Relaxed surfaces of Rh7Sn3 (C2/m)

Miller indices refer to the conventional cell with roughly a = 14.4 Å, b = 4.1 Å, c = 5.6 Å, beta = 105.7°. A slab's termination, or an adsorbate's site, needn't be the most stable one. Unless it was free, the lattice is the bulk crystal's, which may come from another functional.

A (11-2) slab (28 Rh and 12 Sn atoms), relaxed in RPBE:
40
Lattice="7.5197 0 0 3.7091 9.2577 0 0 0 21.6423" pbc="T T F"
Sn 6.202 4.194 7.049
Sn 3.594 2.119 7.303
Sn 10.493 7.795 7.281
Rh 6.377 1.406 7.395
Rh 8.395 5.965 7.376
Rh 7.799 8.718 7.369
Rh 1.406 0.32 7.494
Rh 8.636 3.157 7.542
Rh 3.465 4.886 7.525
Rh 5.64 6.854 7.538
Rh 5.226 2.762 9.528
Rh 7.453 4.583 9.609
Sn 7.278 7.334 9.569
Rh 9.405 9.178 9.571
Rh 3.013 0.786 9.708
Sn 7.879 1.737 9.721
Rh 9.794 6.401 9.686
Rh 4.492 8.199 9.745
Rh 2.573 3.555 9.788
Sn 4.759 5.392 9.846
Sn 4.656 1.313 11.796
Rh 6.842 3.15 11.855
Sn 9.055 4.968 11.921
Rh 6.402 5.919 11.935
Rh 8.632 7.763 11.897
Rh 7.14 0.304 11.956
Rh 1.961 2.122 12.033
Rh 4.189 3.943 12.115
Rh 3.719 6.784 12.071
Sn 5.845 8.629 12.074
Rh 5.95 1.819 14.118
Rh 8.298 3.548 14.1
Rh 8.009 6.385 14.148
Rh 7.484 9.109 14.105
Rh 3.038 5.299 14.247
Rh 1.02 0.74 14.266
Sn 5.82 4.586 14.34
Rh 5.325 7.245 14.273
Sn 10.151 8.168 14.361
Sn 3.213 2.511 14.593

A (11-2) slab with H added as an adsorbate (1 H, 28 Rh and 12 Sn atoms), relaxed in RPBE with the first 20 atoms held:
41
Lattice="7.5197 0 0 3.7091 9.2577 0 0 0 21.6423" pbc="T T F"
Sn 6.202 4.194 5.799
Sn 10.493 7.795 6.031
Rh 6.377 1.406 6.145
Sn 3.594 2.119 6.053
Rh 8.395 5.965 6.126
Rh 7.799 8.718 6.119
Rh 1.406 0.32 6.244
Rh 8.636 3.157 6.292
Rh 3.465 4.886 6.275
Rh 5.64 6.854 6.288
Rh 5.226 2.762 8.278
Sn 7.278 7.334 8.319
Rh 9.405 9.178 8.321
Rh 7.453 4.583 8.359
Rh 9.794 6.401 8.436
Rh 3.013 0.786 8.458
Sn 7.879 1.737 8.471
Rh 2.573 3.555 8.538
Rh 4.492 8.199 8.495
Sn 4.759 5.392 8.596
Sn 4.655 1.314 10.538
Rh 6.846 3.147 10.601
Rh 7.141 0.305 10.707
Sn 9.056 4.964 10.668
Rh 6.413 5.913 10.684
Rh 8.617 7.764 10.653
Rh 1.966 2.112 10.788
Rh 3.711 6.776 10.81
Rh 4.195 3.946 10.857
Sn 5.84 8.616 10.861
Rh 8.302 3.549 12.848
Rh 5.933 1.833 12.855
Rh 7.495 9.139 12.909
Rh 1.001 0.762 13.031
Rh 3.044 5.301 12.991
Rh 8.027 6.346 12.96
Sn 5.817 4.581 13.086
Rh 5.282 7.236 13.072
Sn 10.147 8.177 13.102
Sn 3.21 2.521 13.36
H 6.952 7.62 13.75

A (11-2) slab with H added as an adsorbate (1 H, 28 Rh and 12 Sn atoms), relaxed in RPBE with the first 20 atoms held:
41
Lattice="7.5197 0 0 3.7091 9.2577 0 0 0 21.6423" pbc="T T F"
Sn 6.202 4.194 5.799
Sn 10.493 7.795 6.031
Rh 6.377 1.406 6.145
Sn 3.594 2.119 6.053
Rh 8.395 5.965 6.126
Rh 7.799 8.718 6.119
Rh 1.406 0.32 6.244
Rh 8.636 3.157 6.292
Rh 3.465 4.886 6.275
Rh 5.64 6.854 6.288
Rh 5.226 2.762 8.278
Sn 7.278 7.334 8.319
Rh 9.405 9.178 8.321
Rh 7.453 4.583 8.359
Rh 9.794 6.401 8.436
Rh 3.013 0.786 8.458
Sn 7.879 1.737 8.471
Rh 2.573 3.555 8.538
Rh 4.492 8.199 8.495
Sn 4.759 5.392 8.596
Sn 4.651 1.311 10.547
Rh 6.84 3.145 10.602
Rh 8.613 7.776 10.648
Rh 7.142 0.302 10.706
Sn 9.05 4.97 10.665
Rh 6.401 5.917 10.687
Rh 1.96 2.121 10.783
Rh 3.711 6.775 10.816
Rh 4.186 3.945 10.854
Sn 5.844 8.621 10.863
Rh 8.3 3.549 12.842
Rh 5.951 1.817 12.856
Rh 8.022 6.36 12.897
Rh 7.491 9.106 12.932
Rh 3.041 5.286 12.989
Rh 1.022 0.76 13.074
Sn 5.823 4.569 13.083
Rh 5.317 7.211 13.066
Sn 10.158 8.167 13.106
Sn 3.219 2.516 13.342
H 5.897 8.795 13.824

A (11-2) slab with H added as an adsorbate (1 H, 28 Rh and 12 Sn atoms), relaxed in RPBE with the first 20 atoms held:
41
Lattice="7.5197 0 0 3.7091 9.2577 0 0 0 21.6423" pbc="T T F"
Sn 6.202 4.194 5.799
Sn 10.493 7.795 6.031
Rh 6.377 1.406 6.145
Sn 3.594 2.119 6.053
Rh 8.395 5.965 6.126
Rh 7.799 8.718 6.119
Rh 1.406 0.32 6.244
Rh 8.636 3.157 6.292
Rh 3.465 4.886 6.275
Rh 5.64 6.854 6.288
Rh 5.226 2.762 8.278
Sn 7.278 7.334 8.319
Rh 9.405 9.178 8.321
Rh 7.453 4.583 8.359
Rh 9.794 6.401 8.436
Rh 3.013 0.786 8.458
Sn 7.879 1.737 8.471
Rh 2.573 3.555 8.538
Rh 4.492 8.199 8.495
Sn 4.759 5.392 8.596
Sn 4.656 1.311 10.554
Rh 6.834 3.153 10.61
Rh 7.128 0.316 10.707
Sn 9.054 4.963 10.678
Rh 6.408 5.917 10.679
Rh 8.633 7.765 10.656
Rh 1.956 2.118 10.784
Rh 3.719 6.787 10.819
Sn 5.835 8.63 10.833
Rh 4.188 3.943 10.866
Rh 8.325 3.519 12.86
Rh 8.009 6.366 12.895
Rh 7.469 9.083 12.874
Rh 1.056 0.731 13.029
Rh 5.955 1.786 12.983
Rh 3.048 5.297 12.997
Rh 5.316 7.216 13.023
Sn 5.845 4.556 13.082
Sn 10.155 8.178 13.114
Sn 3.239 2.504 13.342
H 5.813 1.813 14.561

A (11-2) slab with OH added as an adsorbate (1 H, 1 O, 28 Rh and 12 Sn atoms), relaxed in RPBE with the first 20 atoms held:
42
Lattice="7.5197 0 0 3.7091 9.2577 0 0 0 21.6423" pbc="T T F"
Sn 6.202 4.194 5.799
Sn 10.493 7.795 6.031
Rh 6.377 1.406 6.145
Sn 3.594 2.119 6.053
Rh 8.395 5.965 6.126
Rh 7.799 8.718 6.119
Rh 1.406 0.32 6.244
Rh 8.636 3.157 6.292
Rh 3.465 4.886 6.275
Rh 5.64 6.854 6.288
Rh 5.226 2.762 8.278
Sn 7.278 7.334 8.319
Rh 9.405 9.178 8.321
Rh 7.453 4.583 8.359
Rh 9.794 6.401 8.436
Rh 3.013 0.786 8.458
Sn 7.879 1.737 8.471
Rh 2.573 3.555 8.538
Rh 4.492 8.199 8.495
Sn 4.759 5.392 8.596
Sn 4.654 1.309 10.543
Rh 6.841 3.145 10.605
Rh 7.157 0.301 10.691
Sn 9.061 4.978 10.664
Rh 6.388 5.908 10.683
Rh 8.585 7.828 10.672
Rh 1.957 2.114 10.764
Rh 4.189 3.939 10.849
Rh 3.722 6.791 10.847
Sn 5.872 8.602 10.911
Rh 8.317 3.503 12.837
Rh 5.927 1.757 12.853
Rh 8.057 6.294 12.87
Rh 1.038 0.722 13.005
Rh 3.067 5.246 13.006
Sn 5.836 4.537 13.07
Rh 5.343 7.206 13.139
Sn 10.167 8.136 13.096
Rh 7.474 8.977 13.121
Sn 3.238 2.464 13.324
O 6.354 8.223 14.783
H 6.94 7.579 15.221

A (11-2) slab with OH added as an adsorbate (1 H, 1 O, 28 Rh and 12 Sn atoms), relaxed in RPBE with the first 20 atoms held:
42
Lattice="7.5197 0 0 3.7091 9.2577 0 0 0 21.6423" pbc="T T F"
Sn 6.202 4.194 5.799
Sn 10.493 7.795 6.031
Rh 6.377 1.406 6.145
Sn 3.594 2.119 6.053
Rh 8.395 5.965 6.126
Rh 7.799 8.718 6.119
Rh 1.406 0.32 6.244
Rh 8.636 3.157 6.292
Rh 3.465 4.886 6.275
Rh 5.64 6.854 6.288
Rh 5.226 2.762 8.278
Sn 7.278 7.334 8.319
Rh 9.405 9.178 8.321
Rh 7.453 4.583 8.359
Rh 9.794 6.401 8.436
Rh 3.013 0.786 8.458
Sn 7.879 1.737 8.471
Rh 2.573 3.555 8.538
Rh 4.492 8.199 8.495
Sn 4.759 5.392 8.596
Sn 4.649 1.307 10.555
Rh 6.834 3.148 10.602
Rh 7.132 0.302 10.706
Sn 9.067 4.971 10.678
Rh 6.4 5.921 10.674
Rh 8.626 7.764 10.65
Rh 1.954 2.116 10.759
Rh 3.693 6.779 10.844
Sn 5.837 8.625 10.832
Rh 4.182 3.937 10.869
Rh 8.309 3.537 12.826
Rh 5.926 1.832 12.879
Rh 7.99 6.369 12.889
Rh 7.488 9.065 12.886
Rh 1.032 0.738 13.015
Rh 3.05 5.326 13.021
Rh 5.332 7.239 13.03
Sn 5.83 4.576 13.059
Sn 10.151 8.177 13.12
Sn 3.226 2.447 13.437
O 3.158 4.01 14.989
H 2.302 4.021 15.454

A (100) slab (14 Rh and 6 Sn atoms), relaxed in RPBE:
20
Lattice="4.1057 0 0 0 5.6601 0 0 0 26.9796" pbc="T T F"
Sn 0 1.749 7.241
Rh 0 4.579 7.408
Rh 2.053 0.36 8.625
Rh 2.053 3.16 8.603
Rh 0 1.78 9.985
Sn 0 4.64 10.068
Rh 2.053 3.21 11.315
Rh 2.053 0.35 11.498
Sn 0 1.762 12.671
Rh 0 4.48 12.857
Rh 2.053 2.753 14.123
Sn 2.053 5.471 14.309
Rh 0 1.223 15.481
Rh 0 4.023 15.664
Sn 2.053 2.592 16.911
Rh 2.053 5.452 16.994
Rh 0 1.212 18.355
Rh 0 4.073 18.377
Rh 2.053 2.654 19.572
Sn 2.053 5.484 19.739

A (100) slab with H added as an adsorbate (1 H, 28 Rh and 12 Sn atoms), relaxed in RPBE with the first 28 atoms held:
41
Lattice="4.1057 5.6601 0 -4.1057 5.6601 0 0 0 26.9796" pbc="T T F"
Sn 0 1.749 5.991
Sn 0 7.409 5.991
Rh 0 4.579 6.158
Rh 0 10.239 6.158
Rh -2.053 3.16 7.353
Rh 2.053 3.16 7.353
Rh -2.053 6.02 7.375
Rh 2.053 6.02 7.375
Rh 0 1.78 8.735
Rh 0 7.44 8.735
Sn 0 4.64 8.818
Sn 0 10.301 8.818
Rh -2.053 3.21 10.065
Rh 2.053 3.21 10.065
Rh -2.053 6.01 10.248
Rh 2.053 6.01 10.248
Sn 0 1.762 11.421
Sn 0 7.422 11.421
Rh 0 4.48 11.607
Rh 0 10.14 11.607
Rh -2.053 8.413 12.873
Rh 2.053 8.413 12.873
Sn -2.053 5.471 13.059
Sn 2.053 5.471 13.059
Rh 0 1.223 14.231
Rh 0 6.883 14.231
Rh 0 4.023 14.414
Rh 0 9.683 14.414
Rh -2.047 5.44 15.74
Rh 2.056 5.468 15.737
Sn -2.037 8.254 15.666
Sn 2.036 8.254 15.675
Rh 0.018 1.202 17.061
Rh 0.016 4.095 17.101
Rh -0.028 6.862 17.156
Rh -0.029 9.743 17.164
Rh -2.104 8.317 18.341
H 0.268 8.286 18.305
Rh 2.109 8.315 18.338
Sn -2.067 5.476 18.496
Sn 2.059 5.499 18.495

A (100) slab with H added as an adsorbate (1 H, 28 Rh and 12 Sn atoms), relaxed in RPBE with the first 28 atoms held:
41
Lattice="4.1057 5.6601 0 -4.1057 5.6601 0 0 0 26.9796" pbc="T T F"
Sn 0 1.749 5.991
Sn 0 7.409 5.991
Rh 0 4.579 6.158
Rh 0 10.239 6.158
Rh -2.053 3.16 7.353
Rh 2.053 3.16 7.353
Rh -2.053 6.02 7.375
Rh 2.053 6.02 7.375
Rh 0 1.78 8.735
Rh 0 7.44 8.735
Sn 0 4.64 8.818
Sn 0 10.301 8.818
Rh -2.053 3.21 10.065
Rh 2.053 3.21 10.065
Rh -2.053 6.01 10.248
Rh 2.053 6.01 10.248
Sn 0 1.762 11.421
Sn 0 7.422 11.421
Rh 0 4.48 11.607
Rh 0 10.14 11.607
Rh -2.053 8.413 12.873
Rh 2.053 8.413 12.873
Sn -2.053 5.471 13.059
Sn 2.053 5.471 13.059
Rh 0 1.223 14.231
Rh 0 6.883 14.231
Rh 0 4.023 14.414
Rh 0 9.683 14.414
Sn 2.053 8.239 15.634
Sn -2.053 8.253 15.67
Rh 2.053 5.439 15.756
Rh -2.053 5.468 15.751
Rh -0.022 1.228 17.119
Rh -0.042 4.056 17.131
Rh 0.022 6.888 17.119
Rh 0.042 9.716 17.131
Rh -2.053 8.352 18.322
Sn -2.053 5.532 18.5
Sn 2.053 5.499 18.491
Rh 2.053 8.36 18.474
H 2.053 8.089 20.022

A (100) slab with OH added as an adsorbate (1 H, 1 O, 28 Rh and 12 Sn atoms), relaxed in RPBE with the first 28 atoms held:
42
Lattice="4.1057 5.6601 0 -4.1057 5.6601 0 0 0 26.9796" pbc="T T F"
Sn 0 1.749 5.991
Sn 0 7.409 5.991
Rh 0 4.579 6.158
Rh 0 10.239 6.158
Rh -2.053 3.16 7.353
Rh 2.053 3.16 7.353
Rh -2.053 6.02 7.375
Rh 2.053 6.02 7.375
Rh 0 1.78 8.735
Rh 0 7.44 8.735
Sn 0 4.64 8.818
Sn 0 10.301 8.818
Rh -2.053 3.21 10.065
Rh 2.053 3.21 10.065
Rh -2.053 6.01 10.248
Rh 2.053 6.01 10.248
Sn 0 1.762 11.421
Sn 0 7.422 11.421
Rh 0 4.48 11.607
Rh 0 10.14 11.607
Rh -2.053 8.413 12.873
Rh 2.053 8.413 12.873
Sn -2.053 5.471 13.059
Sn 2.053 5.471 13.059
Rh 0 1.223 14.231
Rh 0 6.883 14.231
Rh 0 4.023 14.414
Rh 0 9.683 14.414
Rh -2.049 5.463 15.729
Rh 2.051 5.463 15.729
Sn -2.023 8.263 15.707
Sn 2.024 8.263 15.707
Rh 0.001 1.192 17.01
Rh 0.001 4.113 17.056
Rh 0.001 6.903 17.166
Rh 0.002 9.697 17.181
Rh -1.85 2.658 18.401
Rh 1.853 2.659 18.402
Sn -2.051 5.487 18.458
Sn 2.054 5.487 18.457
O 0.004 2.686 19.624
H 0 1.831 20.087

A (100) slab with OH added as an adsorbate (1 H, 1 O, 28 Rh and 12 Sn atoms), relaxed in RPBE with the first 28 atoms held:
42
Lattice="4.1057 5.6601 0 -4.1057 5.6601 0 0 0 26.9796" pbc="T T F"
Sn 0 1.749 5.991
Sn 0 7.409 5.991
Rh 0 4.579 6.158
Rh 0 10.239 6.158
Rh -2.053 3.16 7.353
Rh 2.053 3.16 7.353
Rh -2.053 6.02 7.375
Rh 2.053 6.02 7.375
Rh 0 1.78 8.735
Rh 0 7.44 8.735
Sn 0 4.64 8.818
Sn 0 10.301 8.818
Rh -2.053 3.21 10.065
Rh 2.053 3.21 10.065
Rh -2.053 6.01 10.248
Rh 2.053 6.01 10.248
Sn 0 1.762 11.421
Sn 0 7.422 11.421
Rh 0 4.48 11.607
Rh 0 10.14 11.607
Rh -2.053 8.413 12.873
Rh 2.053 8.413 12.873
Sn -2.053 5.471 13.059
Sn 2.053 5.471 13.059
Rh 0 1.223 14.231
Rh 0 6.883 14.231
Rh 0 4.023 14.414
Rh 0 9.683 14.414
Rh -2.053 5.444 15.742
Sn -2.053 8.231 15.673
Sn 2.053 8.249 15.659
Rh 2.053 5.464 15.75
Rh 0.021 1.208 17.122
Rh 0.044 4.031 17.111
Rh -0.021 6.868 17.122
Rh -0.044 9.691 17.111
Rh 2.053 8.348 18.306
Sn -2.053 5.457 18.455
Sn 2.053 5.583 18.485
Rh -2.053 8.483 18.497
O -2.053 8.059 20.399
H 2.053 3.22 20.922

A (100) slab with OH added as an adsorbate (1 H, 1 O, 28 Rh and 12 Sn atoms), relaxed in RPBE with the first 28 atoms held:
42
Lattice="4.1057 5.6601 0 -4.1057 5.6601 0 0 0 26.9796" pbc="T T F"
Sn 0 1.749 5.991
Sn 0 7.409 5.991
Rh 0 4.579 6.158
Rh 0 10.239 6.158
Rh -2.053 3.16 7.353
Rh 2.053 3.16 7.353
Rh -2.053 6.02 7.375
Rh 2.053 6.02 7.375
Rh 0 1.78 8.735
Rh 0 7.44 8.735
Sn 0 4.64 8.818
Sn 0 10.301 8.818
Rh -2.053 3.21 10.065
Rh 2.053 3.21 10.065
Rh -2.053 6.01 10.248
Rh 2.053 6.01 10.248
Sn 0 1.762 11.421
Sn 0 7.422 11.421
Rh 0 4.48 11.607
Rh 0 10.14 11.607
Rh -2.053 8.413 12.873
Rh 2.053 8.413 12.873
Sn -2.053 5.471 13.059
Sn 2.053 5.471 13.059
Rh 0 1.223 14.231
Rh 0 6.883 14.231
Rh 0 4.023 14.414
Rh 0 9.683 14.414
Rh -2.052 5.429 15.75
Rh 2.052 5.463 15.732
Sn 2.053 8.246 15.658
Sn -2.056 8.277 15.671
Rh 0.055 1.234 17.1
Rh -0.061 6.897 17.093
Rh 0.03 4.062 17.161
Rh -0.032 9.728 17.153
Rh 2.047 8.351 18.309
Sn 2.052 5.627 18.438
Rh -2.051 8.22 18.421
Sn -2.056 5.451 18.506
O 2.065 3.995 20.003
H 1.203 3.937 20.458
